Relaxed structures from a DFT study of an ordered alloy with Sc on 1 of 4 Al sites in AlN (P63mc); wurtzite structure, neutral Al3ScN4 cell of symmetry P3m1, Sc fills whole (0001) planes, in tension along [0001]

They can include metastable forms, forms that only their symmetry keeps from distorting, and reference structures, such as a clean host or a free molecule. Many lattices were held, and may come from another functional.

The crystal with its guest (Al3ScN4), relaxed in r2SCAN with its tensile strain held at 1% and its other strains free:
{"group": "P3m1", "cell": {"a": 3.186, "c": 10.369}, "sites": [["Al", "1a", 0, 0, 0.2621], ["Al", "1a", 0, 0, 0.7381], ["Al", "1c", "2/3", "1/3", 0.5], ["N", "1a", 0, 0, 0.4459], ["N", "1a", 0, 0, 0.9204], ["N", "1c", "2/3", "1/3", 0.2062], ["N", "1c", "2/3", "1/3", 0.6841], ["Sc", "1c", "2/3", "1/3", 0.9972]]}

The crystal with its guest (Al3ScN4), relaxed in r2SCAN with its tensile strain held at 2.5% and its other strains free:
{"group": "P3m1", "cell": {"a": 3.176, "c": 10.523}, "sites": [["Al", "1b", "1/3", "2/3", 0.5007], ["Al", "1c", "2/3", "1/3", 0.2628], ["Al", "1c", "2/3", "1/3", 0.7387], ["N", "1b", "1/3", "2/3", 0.2057], ["N", "1b", "1/3", "2/3", 0.6833], ["N", "1c", "2/3", "1/3", 0.4453], ["N", "1c", "2/3", "1/3", 0.9195], ["Sc", "1b", "1/3", "2/3", 0.9981]]}

The crystal with its guest (Al3ScN4), relaxed in r2SCAN with its tensile strain held at 5% and its other strains free:
{"group": "P3m1", "cell": {"a": 3.16, "c": 10.78}, "sites": [["Al", "1a", 0, 0, 0.5015], ["Al", "1b", "1/3", "2/3", 0.2637], ["Al", "1b", "1/3", "2/3", 0.7393], ["N", "1a", 0, 0, 0.2053], ["N", "1a", 0, 0, 0.6823], ["N", "1b", "1/3", "2/3", 0.4445], ["N", "1b", "1/3", "2/3", 0.9184], ["Sc", "1a", 0, 0, 0.9991]]}

The crystal with its guest (Al3ScN4), relaxed in r2SCAN with its tensile strain held at 7.5% and its other strains free:
{"group": "P3m1", "cell": {"a": 3.149, "c": 11.037}, "sites": [["Al", "1a", 0, 0, 0.5019], ["Al", "1b", "1/3", "2/3", 0.2644], ["Al", "1b", "1/3", "2/3", 0.7395], ["N", "1a", 0, 0, 0.2053], ["N", "1a", 0, 0, 0.6816], ["N", "1b", "1/3", "2/3", 0.4442], ["N", "1b", "1/3", "2/3", 0.9175], ["Sc", "1a", 0, 0, 0.9995]]}

The crystal with its guest (Al3ScN4), relaxed in r2SCAN with its tensile strain held at 10% and its other strains free:
{"group": "P3m1", "cell": {"a": 3.14, "c": 11.293}, "sites": [["Al", "1a", 0, 0, 0.5021], ["Al", "1b", "1/3", "2/3", 0.2649], ["Al", "1b", "1/3", "2/3", 0.7392], ["N", "1a", 0, 0, 0.2059], ["N", "1a", 0, 0, 0.6815], ["N", "1b", "1/3", "2/3", 0.4444], ["N", "1b", "1/3", "2/3", 0.9169], ["Sc", "1a", 0, 0, 0.9991]]}

The crystal with its guest (Al3ScN4), relaxed in r2SCAN with its tensile strain held at 12.5% and its other strains free:
{"group": "P3m1", "cell": {"a": 3.133, "c": 11.55}, "sites": [["Al", "1a", 0, 0, 0.5018], ["Al", "1b", "1/3", "2/3", 0.265], ["Al", "1b", "1/3", "2/3", 0.7384], ["N", "1a", 0, 0, 0.2074], ["N", "1a", 0, 0, 0.6816], ["N", "1b", "1/3", "2/3", 0.4451], ["N", "1b", "1/3", "2/3", 0.9166], ["Sc", "1a", 0, 0, 0.9981]]}

The crystal with its guest (Al3ScN4), relaxed in r2SCAN with its tensile strain held at 15% and its other strains free:
{"group": "P3m1", "cell": {"a": 3.131, "c": 11.807}, "sites": [["Al", "1a", 0, 0, 0.501], ["Al", "1b", "1/3", "2/3", 0.2652], ["Al", "1b", "1/3", "2/3", 0.7365], ["N", "1a", 0, 0, 0.2103], ["N", "1a", 0, 0, 0.6824], ["N", "1b", "1/3", "2/3", 0.4468], ["N", "1b", "1/3", "2/3", 0.916], ["Sc", "1a", 0, 0, 0.9958]]}

The crystal with its guest (Al3ScN4), relaxed in r2SCAN with its tensile strain held at 17.5% and its other strains free:
{"group": "P3m1", "cell": {"a": 3.131, "c": 12.063}, "sites": [["Al", "1b", "1/3", "2/3", 0.5], ["Al", "1c", "2/3", "1/3", 0.2651], ["Al", "1c", "2/3", "1/3", 0.7345], ["N", "1b", "1/3", "2/3", 0.214], ["N", "1b", "1/3", "2/3", 0.6834], ["N", "1c", "2/3", "1/3", 0.4489], ["N", "1c", "2/3", "1/3", 0.9158], ["Sc", "1b", "1/3", "2/3", 0.9924]]}

The crystal with its guest (Al3ScN4), relaxed in r2SCAN with its tensile strain held at 20% and its other strains free:
{"group": "P3m1", "cell": {"a": 3.142, "c": 12.32}, "sites": [["Al", "1a", 0, 0, 0.2718], ["Al", "1a", 0, 0, 0.7277], ["Al", "1c", "2/3", "1/3", 0.5003], ["N", "1a", 0, 0, 0.455], ["N", "1a", 0, 0, 0.9084], ["N", "1c", "2/3", "1/3", 0.2283], ["N", "1c", "2/3", "1/3", 0.6822], ["Sc", "1c", "2/3", "1/3", 0.9802]]}

The crystal with its guest (Al3ScN4), relaxed in r2SCAN with its tensile strain held at 18.75% and its other strains free:
{"group": "P3m1", "cell": {"a": 3.134, "c": 12.192}, "sites": [["Al", "1a", 0, 0, 0.4994], ["Al", "1b", "1/3", "2/3", 0.2657], ["Al", "1b", "1/3", "2/3", 0.7325], ["N", "1a", 0, 0, 0.2174], ["N", "1a", 0, 0, 0.6839], ["N", "1b", "1/3", "2/3", 0.4508], ["N", "1b", "1/3", "2/3", 0.9148], ["Sc", "1a", 0, 0, 0.9895]]}

The crystal with its guest (Al3ScN4), relaxed in r2SCAN with its tensile strain held at 16.46% and its other strains free:
{"group": "P3m1", "cell": {"a": 3.132, "c": 11.956}, "sites": [["Al", "1b", "1/3", "2/3", 0.5005], ["Al", "1c", "2/3", "1/3", 0.2657], ["Al", "1c", "2/3", "1/3", 0.7351], ["N", "1b", "1/3", "2/3", 0.2131], ["N", "1b", "1/3", "2/3", 0.6826], ["N", "1c", "2/3", "1/3", 0.4481], ["N", "1c", "2/3", "1/3", 0.9154], ["Sc", "1b", "1/3", "2/3", 0.9935]]}

The crystal with its guest (Al3ScN4), relaxed in PBEsol with its tensile strain held at 1% and its other strains free:
{"group": "P3m1", "cell": {"a": 3.191, "c": 10.343}, "sites": [["Al", "1a", 0, 0, 0.4996], ["Al", "1b", "1/3", "2/3", 0.261], ["Al", "1b", "1/3", "2/3", 0.7386], ["N", "1a", 0, 0, 0.2052], ["N", "1a", 0, 0, 0.6847], ["N", "1b", "1/3", "2/3", 0.4459], ["N", "1b", "1/3", "2/3", 0.9218], ["Sc", "1a", 0, 0, 0.9972]]}

The crystal with its guest (Al3ScN4), relaxed in PBEsol with its tensile strain held at 2.5% and its other strains free:
{"group": "P3m1", "cell": {"a": 3.18, "c": 10.496}, "sites": [["Al", "1a", 0, 0, 0.5004], ["Al", "1b", "1/3", "2/3", 0.2618], ["Al", "1b", "1/3", "2/3", 0.7392], ["N", "1a", 0, 0, 0.2046], ["N", "1a", 0, 0, 0.6838], ["N", "1b", "1/3", "2/3", 0.4451], ["N", "1b", "1/3", "2/3", 0.9209], ["Sc", "1a", 0, 0, 0.9982]]}

The crystal with its guest (Al3ScN4), relaxed in PBEsol with its tensile strain held at 5% and its other strains free:
{"group": "P3m1", "cell": {"a": 3.163, "c": 10.752}, "sites": [["Al", "1a", 0, 0, 0.5013], ["Al", "1b", "1/3", "2/3", 0.2628], ["Al", "1b", "1/3", "2/3", 0.74], ["N", "1a", 0, 0, 0.2039], ["N", "1a", 0, 0, 0.6827], ["N", "1b", "1/3", "2/3", 0.4441], ["N", "1b", "1/3", "2/3", 0.9198], ["Sc", "1a", 0, 0, 0.9993]]}

The crystal with its guest (Al3ScN4), relaxed in PBEsol with its tensile strain held at 7.5% and its other strains free:
{"group": "P3m1", "cell": {"a": 3.15, "c": 11.008}, "sites": [["Al", "1b", "1/3", "2/3", 0.5019], ["Al", "1c", "2/3", "1/3", 0.2636], ["Al", "1c", "2/3", "1/3", 0.7403], ["N", "1b", "1/3", "2/3", 0.2037], ["N", "1b", "1/3", "2/3", 0.682], ["N", "1c", "2/3", "1/3", 0.4437], ["N", "1c", "2/3", "1/3", 0.9189], ["Sc", "1b", "1/3", "2/3", 0.9999]]}

The crystal with its guest (Al3ScN4), relaxed in PBEsol with its tensile strain held at 10% and its other strains free:
{"group": "P3m1", "cell": {"a": 3.14, "c": 11.264}, "sites": [["Al", "1a", 0, 0, 0.2641], ["Al", "1a", 0, 0, 0.7403], ["Al", "1c", "2/3", "1/3", 0.5021], ["N", "1a", 0, 0, 0.4437], ["N", "1a", 0, 0, 0.9182], ["N", "1c", "2/3", "1/3", 0.2041], ["N", "1c", "2/3", "1/3", 0.6816], ["Sc", "1c", "2/3", "1/3", 0]]}

The crystal with its guest (Al3ScN4), relaxed in PBEsol with its tensile strain held at 12.5% and its other strains free:
{"group": "P3m1", "cell": {"a": 3.133, "c": 11.52}, "sites": [["Al", "1b", "1/3", "2/3", 0.5019], ["Al", "1c", "2/3", "1/3", 0.2642], ["Al", "1c", "2/3", "1/3", 0.7397], ["N", "1b", "1/3", "2/3", 0.2053], ["N", "1b", "1/3", "2/3", 0.6816], ["N", "1c", "2/3", "1/3", 0.4442], ["N", "1c", "2/3", "1/3", 0.9178], ["Sc", "1b", "1/3", "2/3", 0.9993]]}

The crystal with its guest (Al3ScN4), relaxed in PBEsol with its tensile strain held at 15% and its other strains free:
{"group": "P3m1", "cell": {"a": 3.13, "c": 11.776}, "sites": [["Al", "1b", "1/3", "2/3", 0.5012], ["Al", "1c", "2/3", "1/3", 0.2642], ["Al", "1c", "2/3", "1/3", 0.7385], ["N", "1b", "1/3", "2/3", 0.2074], ["N", "1b", "1/3", "2/3", 0.6821], ["N", "1c", "2/3", "1/3", 0.4453], ["N", "1c", "2/3", "1/3", 0.9176], ["Sc", "1b", "1/3", "2/3", 0.9977]]}

The crystal with its guest (Al3ScN4), relaxed in PBEsol with its tensile strain held at 20% and its other strains free:
{"group": "P3m1", "cell": {"a": 3.137, "c": 12.288}, "sites": [["Al", "1b", "1/3", "2/3", 0.4997], ["Al", "1c", "2/3", "1/3", 0.2678], ["Al", "1c", "2/3", "1/3", 0.7313], ["N", "1b", "1/3", "2/3", 0.2212], ["N", "1b", "1/3", "2/3", 0.683], ["N", "1c", "2/3", "1/3", 0.4522], ["N", "1c", "2/3", "1/3", 0.913], ["Sc", "1b", "1/3", "2/3", 0.9859]]}

The crystal with its guest (Al3ScN4), relaxed in PBEsol with its tensile strain held at 18.75% and its other strains free:
{"group": "P3m1", "cell": {"a": 3.132, "c": 12.16}, "sites": [["Al", "1a", 0, 0, 0.4998], ["Al", "1b", "1/3", "2/3", 0.2648], ["Al", "1b", "1/3", "2/3", 0.7341], ["N", "1a", 0, 0, 0.214], ["N", "1a", 0, 0, 0.6838], ["N", "1b", "1/3", "2/3", 0.4493], ["N", "1b", "1/3", "2/3", 0.9163], ["Sc", "1a", 0, 0, 0.9918]]}

The crystal with its guest (Al3ScN4), relaxed in PBEsol with its tensile strain held at 17.5% and its other strains free:
{"group": "P3m1", "cell": {"a": 3.131, "c": 12.032}, "sites": [["Al", "1a", 0, 0, 0.5005], ["Al", "1b", "1/3", "2/3", 0.265], ["Al", "1b", "1/3", "2/3", 0.7358], ["N", "1a", 0, 0, 0.212], ["N", "1a", 0, 0, 0.6829], ["N", "1b", "1/3", "2/3", 0.4478], ["N", "1b", "1/3", "2/3", 0.9164], ["Sc", "1a", 0, 0, 0.9937]]}

The crystal with its guest (Al3ScN4), relaxed in RPBE with its tensile strain held at 1% and its other strains free:
{"group": "P3m1", "cell": {"a": 3.228, "c": 10.504}, "sites": [["Al", "1a", 0, 0, 0.2618], ["Al", "1a", 0, 0, 0.7385], ["Al", "1c", "2/3", "1/3", 0.5], ["N", "1a", 0, 0, 0.4459], ["N", "1a", 0, 0, 0.921], ["N", "1c", "2/3", "1/3", 0.2055], ["N", "1c", "2/3", "1/3", 0.6842], ["Sc", "1c", "2/3", "1/3", 0.997]]}

The crystal with its guest (Al3ScN4), relaxed in RPBE with its tensile strain held at 2.5% and its other strains free:
{"group": "P3m1", "cell": {"a": 3.217, "c": 10.66}, "sites": [["Al", "1a", 0, 0, 0.2625], ["Al", "1a", 0, 0, 0.739], ["Al", "1c", "2/3", "1/3", 0.5006], ["N", "1a", 0, 0, 0.4453], ["N", "1a", 0, 0, 0.9202], ["N", "1c", "2/3", "1/3", 0.2051], ["N", "1c", "2/3", "1/3", 0.6835], ["Sc", "1c", "2/3", "1/3", 0.9978]]}

The crystal with its guest (Al3ScN4), relaxed in RPBE with its tensile strain held at 5% and its other strains free:
{"group": "P3m1", "cell": {"a": 3.202, "c": 10.92}, "sites": [["Al", "1b", "1/3", "2/3", 0.5014], ["Al", "1c", "2/3", "1/3", 0.2634], ["Al", "1c", "2/3", "1/3", 0.7395], ["N", "1b", "1/3", "2/3", 0.2047], ["N", "1b", "1/3", "2/3", 0.6826], ["N", "1c", "2/3", "1/3", 0.4446], ["N", "1c", "2/3", "1/3", 0.9191], ["Sc", "1b", "1/3", "2/3", 0.9987]]}

The crystal with its guest (Al3ScN4), relaxed in RPBE with its tensile strain held at 7.5% and its other strains free:
{"group": "P3m1", "cell": {"a": 3.191, "c": 11.18}, "sites": [["Al", "1a", 0, 0, 0.5018], ["Al", "1b", "1/3", "2/3", 0.264], ["Al", "1b", "1/3", "2/3", 0.7397], ["N", "1a", 0, 0, 0.2048], ["N", "1a", 0, 0, 0.682], ["N", "1b", "1/3", "2/3", 0.4443], ["N", "1b", "1/3", "2/3", 0.9184], ["Sc", "1a", 0, 0, 0.999]]}

The crystal with its guest (Al3ScN4), relaxed in RPBE with its tensile strain held at 10% and its other strains free:
{"group": "P3m1", "cell": {"a": 3.182, "c": 11.44}, "sites": [["Al", "1a", 0, 0, 0.2644], ["Al", "1a", 0, 0, 0.7392], ["Al", "1c", "2/3", "1/3", 0.5018], ["N", "1a", 0, 0, 0.4446], ["N", "1a", 0, 0, 0.9178], ["N", "1c", "2/3", "1/3", 0.2057], ["N", "1c", "2/3", "1/3", 0.6819], ["Sc", "1c", "2/3", "1/3", 0.9985]]}

The crystal with its guest (Al3ScN4), relaxed in RPBE with its tensile strain held at 12.5% and its other strains free:
{"group": "P3m1", "cell": {"a": 3.176, "c": 11.7}, "sites": [["Al", "1a", 0, 0, 0.5013], ["Al", "1b", "1/3", "2/3", 0.2645], ["Al", "1b", "1/3", "2/3", 0.7381], ["N", "1a", 0, 0, 0.2075], ["N", "1a", 0, 0, 0.6823], ["N", "1b", "1/3", "2/3", 0.4457], ["N", "1b", "1/3", "2/3", 0.9174], ["Sc", "1a", 0, 0, 0.9972]]}

The crystal with its guest (Al3ScN4), relaxed in RPBE with its tensile strain held at 17.5% and its other strains free:
{"group": "P3m1", "cell": {"a": 3.177, "c": 12.22}, "sites": [["Al", "1b", "1/3", "2/3", 0.4989], ["Al", "1c", "2/3", "1/3", 0.2643], ["Al", "1c", "2/3", "1/3", 0.7333], ["N", "1b", "1/3", "2/3", 0.2154], ["N", "1b", "1/3", "2/3", 0.6844], ["N", "1c", "2/3", "1/3", 0.4503], ["N", "1c", "2/3", "1/3", 0.9168], ["Sc", "1b", "1/3", "2/3", 0.9906]]}

The crystal with its guest (Al3ScN4), relaxed in RPBE with its tensile strain held at 15% and its other strains free:
{"group": "P3m1", "cell": {"a": 3.175, "c": 11.96}, "sites": [["Al", "1b", "1/3", "2/3", 0.5004], ["Al", "1c", "2/3", "1/3", 0.2647], ["Al", "1c", "2/3", "1/3", 0.736], ["N", "1b", "1/3", "2/3", 0.2111], ["N", "1b", "1/3", "2/3", 0.683], ["N", "1c", "2/3", "1/3", 0.4477], ["N", "1c", "2/3", "1/3", 0.9168], ["Sc", "1b", "1/3", "2/3", 0.9942]]}
